Relaxed structures: P4/mmm BaNb4O6(001) on Fm-3m Co(111)

3 cells of BaNb4O6(001) on 10 of Co(111), with [100] along [1-21]; the film is strained by +2.6% and −1.3% in the plane and −0.3% along its normal. The learned potential PET-MAD placed the film on the substrate, for up to three pairs of terminations. DFT then relaxed up to 6 Å on each side of the interface, with the rest of the substrate held and the rest of the film rigid, and the same atoms of each slab alone.

The interface (6 Ba, 60 Co, 24 Nb and 36 O atoms), relaxed in r2SCAN+rVV10:
126
Lattice="0 4.2894 0 -12.3824 0 0 0 0 40.32" pbc="T T F"
Co -11.144 0.715 6.71
Co -8.668 0.715 6.71
Co -6.191 0.715 6.71
Co -3.715 0.715 6.71
Co -1.238 0.715 6.71
Co -9.906 2.86 6.71
Co -7.429 2.86 6.71
Co -4.953 2.86 6.71
Co -2.477 2.86 6.71
Co 0 2.86 6.71
Co -9.906 1.43 8.733
Co -7.429 1.43 8.733
Co -4.953 1.43 8.733
Co -2.477 1.43 8.733
Co 0 1.43 8.733
Co -11.144 3.575 8.733
Co -8.668 3.575 8.733
Co -6.191 3.575 8.733
Co -3.715 3.575 8.733
Co -1.238 3.575 8.733
Co -9.906 0 10.755
Co -7.429 0 10.755
Co -4.953 0 10.755
Co -2.477 0 10.755
Co 0 0 10.755
Co -11.144 2.145 10.755
Co -8.668 2.145 10.755
Co -6.191 2.145 10.755
Co -3.715 2.145 10.755
Co -1.238 2.145 10.755
Co -11.146 0.717 12.769
Co -8.656 0.709 12.779
Co -6.196 0.701 12.788
Co -3.711 0.726 12.756
Co -1.23 0.699 12.782
Co -7.424 2.836 12.781
Co -0.002 2.842 12.765
Co -9.898 2.868 12.752
Co -4.962 2.862 12.756
Co -2.461 2.856 12.752
Co -3.701 3.571 14.702
Co -2.445 1.448 14.793
Co -9.89 1.472 14.757
Co -4.971 1.459 14.781
Co -11.163 3.566 14.752
Co -8.619 3.556 14.797
Co -7.411 1.408 14.928
Co -0.011 1.417 14.867
Co -6.215 3.545 14.851
Co -1.208 3.544 14.851
Co -9.906 0.018 16.588
Co -4.902 4.287 16.629
Co -11.122 2.156 16.726
Co -3.694 2.157 16.674
Co -2.489 4.284 16.666
Co -12.308 0.004 16.843
Co -8.702 2.149 16.801
Co -6.119 2.131 16.932
Co -1.259 2.126 17.003
Co -7.463 4.284 16.965
Nb -9.761 0.021 18.971
Nb -5.582 0.042 18.994
Nb -1.522 0.067 19.01
O -7.668 0.032 19.111
O -9.722 2.184 19.134
O -5.651 2.19 19.131
O -1.481 2.199 19.137
O -11.827 0.036 19.154
O -3.56 0.045 19.258
Nb -11.811 0.038 21.202
Nb -7.673 0.037 21.177
O -11.808 2.183 21.189
Nb -9.744 2.183 21.203
O -7.68 2.182 21.18
Nb -5.617 2.185 21.217
O -3.553 2.189 21.223
Nb -1.49 2.187 21.228
Nb -3.552 0.044 21.27
Nb -9.741 0.04 23.204
Nb -5.623 0.042 23.218
Nb -1.481 0.043 23.224
O -11.802 0.041 23.322
O -7.681 0.039 23.297
O -9.735 2.183 23.316
O -5.633 2.185 23.323
O -1.475 2.186 23.33
O -3.552 0.042 23.376
O -9.741 0.04 25.301
O -5.614 0.04 25.301
O -1.486 0.04 25.301
Ba -11.805 2.184 25.301
Ba -7.678 2.184 25.301
Ba -3.55 2.184 25.301
O -11.806 0.039 27.274
O -7.678 0.039 27.274
O -3.551 0.039 27.274
O -9.741 2.185 27.285
O -5.613 2.185 27.285
O -1.486 2.185 27.285
Nb -9.742 0.04 27.374
Nb -5.614 0.04 27.374
Nb -1.487 0.04 27.374
Nb -11.802 0.039 29.382
Nb -7.675 0.039 29.382
Nb -3.547 0.039 29.382
O -11.807 2.182 29.404
Nb -9.74 2.179 29.38
O -7.679 2.182 29.404
Nb -5.613 2.179 29.38
O -3.552 2.182 29.404
Nb -1.486 2.179 29.38
Nb -9.741 0.042 31.412
Nb -5.614 0.042 31.412
Nb -1.487 0.042 31.412
O -11.806 0.041 31.512
O -7.679 0.041 31.512
O -3.551 0.041 31.512
O -9.741 2.185 31.506
O -5.614 2.185 31.506
O -1.486 2.185 31.506
Ba -11.804 2.186 33.325
Ba -7.676 2.186 33.325
Ba -3.549 2.186 33.325
O -9.748 0.043 33.443
O -5.62 0.043 33.443
O -1.493 0.043 33.443

The strained slab of P4/mmm BaNb4O6(001) alone (6 Ba, 24 Nb and 36 O atoms), relaxed in r2SCAN+rVV10:
66
Lattice="0 4.2894 0 -12.3824 0 0 0 0 28" pbc="T T F"
O -11.689 1.116 6.856
O -7.562 1.116 6.855
O -3.434 1.116 6.856
O -9.624 3.261 6.881
O -5.499 3.261 6.881
O -1.37 3.261 6.881
Nb -9.625 1.123 6.978
Nb -5.497 1.122 6.978
Nb -1.37 1.122 6.978
Nb -11.691 1.118 8.917
Nb -7.563 1.118 8.917
Nb -3.436 1.118 8.917
Nb -9.625 3.268 8.916
Nb -5.497 3.268 8.916
Nb -1.37 3.266 8.916
O -11.688 3.264 8.972
O -7.561 3.264 8.972
O -3.434 3.263 8.972
O -11.689 1.119 11.049
Nb -9.625 1.119 10.964
O -7.561 1.119 11.049
Nb -5.498 1.119 10.964
O -3.434 1.119 11.049
Nb -1.37 1.119 10.964
O -9.626 3.263 11.055
O -5.498 3.263 11.055
O -1.371 3.263 11.055
O -9.626 1.12 13.018
O -5.499 1.12 13.018
O -1.371 1.12 13.018
Ba -11.69 3.265 13.017
Ba -7.563 3.265 13.017
Ba -3.435 3.265 13.017
O -11.691 1.119 14.991
O -7.563 1.119 14.991
O -3.436 1.119 14.991
O -9.625 3.265 15.002
O -5.498 3.265 15.002
O -1.371 3.265 15.002
Nb -9.627 1.12 15.09
Nb -5.499 1.12 15.09
Nb -1.372 1.12 15.09
Nb -11.687 1.12 17.099
Nb -7.559 1.12 17.099
Nb -3.432 1.12 17.099
O -11.692 3.263 17.12
Nb -9.625 3.26 17.096
O -7.564 3.263 17.12
Nb -5.498 3.26 17.096
O -3.437 3.263 17.12
Nb -1.37 3.26 17.096
Nb -9.626 1.122 19.128
Nb -5.499 1.122 19.128
Nb -1.371 1.122 19.128
O -11.691 1.121 19.229
O -7.564 1.121 19.229
O -3.436 1.121 19.229
O -9.626 3.265 19.223
O -5.499 3.265 19.223
O -1.371 3.265 19.223
Ba -11.688 3.266 21.041
Ba -7.561 3.266 21.041
Ba -3.434 3.266 21.041
O -9.633 1.123 21.159
O -5.505 1.123 21.159
O -1.378 1.123 21.159

The interface (6 Ba, 60 Co, 24 Nb and 36 O atoms), relaxed in r2SCAN+rVV10:
126
Lattice="0 4.2894 0 -12.3824 0 0 0 0 40.96" pbc="T T F"
Co -11.144 0.715 6.731
Co -8.668 0.715 6.731
Co -6.191 0.715 6.731
Co -3.715 0.715 6.731
Co -1.238 0.715 6.731
Co -9.906 2.86 6.731
Co -7.429 2.86 6.731
Co -4.953 2.86 6.731
Co -2.477 2.86 6.731
Co 0 2.86 6.731
Co -9.906 1.43 8.753
Co -7.429 1.43 8.753
Co -4.953 1.43 8.753
Co -2.477 1.43 8.753
Co 0 1.43 8.753
Co -11.144 3.575 8.753
Co -8.668 3.575 8.753
Co -6.191 3.575 8.753
Co -3.715 3.575 8.753
Co -1.238 3.575 8.753
Co -9.906 0 10.775
Co -7.429 0 10.775
Co -4.953 0 10.775
Co -2.477 0 10.775
Co 0 0 10.775
Co -11.144 2.145 10.775
Co -8.668 2.145 10.775
Co -6.191 2.145 10.775
Co -3.715 2.145 10.775
Co -1.238 2.145 10.775
Co -11.144 0.71 12.775
Co -8.668 0.711 12.778
Co -6.191 0.711 12.776
Co -3.715 0.711 12.776
Co -1.238 0.711 12.778
Co -9.905 2.857 12.784
Co -7.43 2.855 12.784
Co -4.953 2.858 12.782
Co -2.476 2.855 12.785
Co -0.001 2.857 12.784
Co -12.378 1.422 14.801
Co -9.91 1.421 14.801
Co -7.426 1.414 14.808
Co -4.953 1.427 14.794
Co -2.478 1.413 14.809
Co -11.143 3.571 14.82
Co -8.663 3.581 14.821
Co -6.198 3.574 14.819
Co -3.707 3.575 14.82
Co -1.243 3.581 14.822
Co -8.668 2.144 16.721
Co -6.191 2.144 16.739
Co -3.714 2.144 16.737
Co -1.237 2.144 16.722
Co -7.423 0.001 16.828
Co -4.953 0.002 16.754
Co -2.481 0.001 16.831
Co -11.143 2.143 16.75
Co -12.379 4.289 16.778
Co -9.909 4.289 16.781
Ba -9.039 2.183 19.849
Ba -4.917 2.193 19.855
Ba -0.797 2.189 19.85
O -11.114 0.033 19.987
O -6.999 0.029 19.987
O -2.848 0.026 19.987
Nb -11.111 0.036 21.899
O -9.049 0.037 21.893
Nb -6.984 0.037 21.901
O -4.921 0.038 21.889
Nb -2.855 0.036 21.901
O -0.792 0.037 21.893
O -11.111 2.18 21.88
O -6.982 2.179 21.88
O -2.858 2.178 21.88
Nb -9.047 0.036 24.003
Nb -4.919 0.036 24.003
Nb -0.793 0.036 24.003
Nb -11.111 2.181 23.996
O -9.047 2.181 23.982
Nb -6.984 2.181 23.996
O -4.92 2.18 23.983
Nb -2.856 2.182 23.996
O -0.793 2.18 23.983
Nb -11.111 0.036 26.009
Nb -6.983 0.036 26.009
Nb -2.856 0.036 26.009
O -9.046 0.035 26.108
O -4.919 0.035 26.108
O -0.791 0.035 26.108
O -11.114 2.181 26.096
O -6.987 2.181 26.096
O -2.859 2.181 26.096
O -11.111 0.036 28.081
O -6.983 0.036 28.081
O -2.856 0.036 28.081
Ba -9.047 2.181 28.081
Ba -4.92 2.181 28.081
Ba -0.793 2.181 28.081
O -9.048 0.03 30.044
O -4.92 0.03 30.044
O -0.793 0.03 30.044
O -11.11 2.179 30.044
O -6.982 2.179 30.044
O -2.855 2.179 30.044
Nb -11.11 0.036 30.123
Nb -6.983 0.036 30.123
Nb -2.855 0.036 30.123
O -9.046 2.177 32.102
O -4.919 2.177 32.102
O -0.791 2.177 32.102
Nb -9.046 0.033 32.191
Nb -4.918 0.033 32.191
Nb -0.791 0.033 32.191
Nb -11.108 2.165 32.202
Nb -6.981 2.165 32.202
Nb -2.853 2.165 32.202
Nb -11.106 0.043 34.124
Nb -6.979 0.043 34.124
Nb -2.851 0.043 34.124
O -11.111 2.177 34.236
O -6.984 2.177 34.236
O -2.856 2.177 34.236
O -9.047 0.032 34.258
O -4.919 0.032 34.258
O -0.792 0.032 34.258

The strained slab of P4/mmm BaNb4O6(001) alone (6 Ba, 24 Nb and 36 O atoms), relaxed in r2SCAN+rVV10:
66
Lattice="0 4.2894 0 -12.3824 0 0 0 0 28" pbc="T T F"
O -11.112 0.04 6.836
O -6.984 0.04 6.836
O -2.857 0.04 6.836
Ba -9.047 2.183 6.982
Ba -4.92 2.183 6.982
Ba -0.792 2.183 6.982
O -9.047 0.038 8.782
O -4.92 0.038 8.782
O -0.793 0.038 8.782
O -11.111 2.183 8.777
O -6.984 2.183 8.777
O -2.856 2.183 8.777
Nb -11.111 0.038 8.862
Nb -6.984 0.038 8.862
Nb -2.856 0.038 8.862
Nb -9.048 0.039 10.907
Nb -4.92 0.039 10.907
Nb -0.793 0.039 10.907
Nb -11.111 2.183 10.906
O -9.047 2.183 10.891
Nb -6.983 2.183 10.906
O -4.919 2.183 10.891
Nb -2.856 2.183 10.906
O -0.792 2.183 10.891
Nb -11.11 0.038 12.911
Nb -6.983 0.038 12.911
Nb -2.855 0.038 12.911
O -9.046 0.038 13.011
O -4.918 0.038 13.011
O -0.791 0.038 13.011
O -11.113 2.184 12.998
O -6.986 2.184 12.998
O -2.858 2.184 12.998
O -11.11 0.038 14.983
O -6.983 0.038 14.983
O -2.855 0.038 14.983
Ba -9.047 2.183 14.983
Ba -4.92 2.183 14.983
Ba -0.792 2.183 14.983
O -9.047 0.032 16.946
O -4.92 0.032 16.946
O -0.792 0.032 16.946
O -11.109 2.182 16.946
O -6.982 2.182 16.946
O -2.854 2.182 16.946
Nb -11.11 0.038 17.025
Nb -6.982 0.038 17.025
Nb -2.855 0.038 17.025
O -9.046 2.179 19.004
O -4.918 2.179 19.004
O -0.791 2.179 19.004
Nb -9.045 0.035 19.094
Nb -4.918 0.035 19.094
Nb -0.79 0.035 19.094
Nb -11.108 2.168 19.104
Nb -6.98 2.168 19.104
Nb -2.853 2.168 19.104
Nb -11.106 0.045 21.026
Nb -6.978 0.045 21.026
Nb -2.851 0.045 21.026
O -11.111 2.179 21.138
O -6.983 2.179 21.138
O -2.856 2.179 21.138
O -9.046 0.034 21.16
O -4.919 0.034 21.16
O -0.791 0.034 21.16
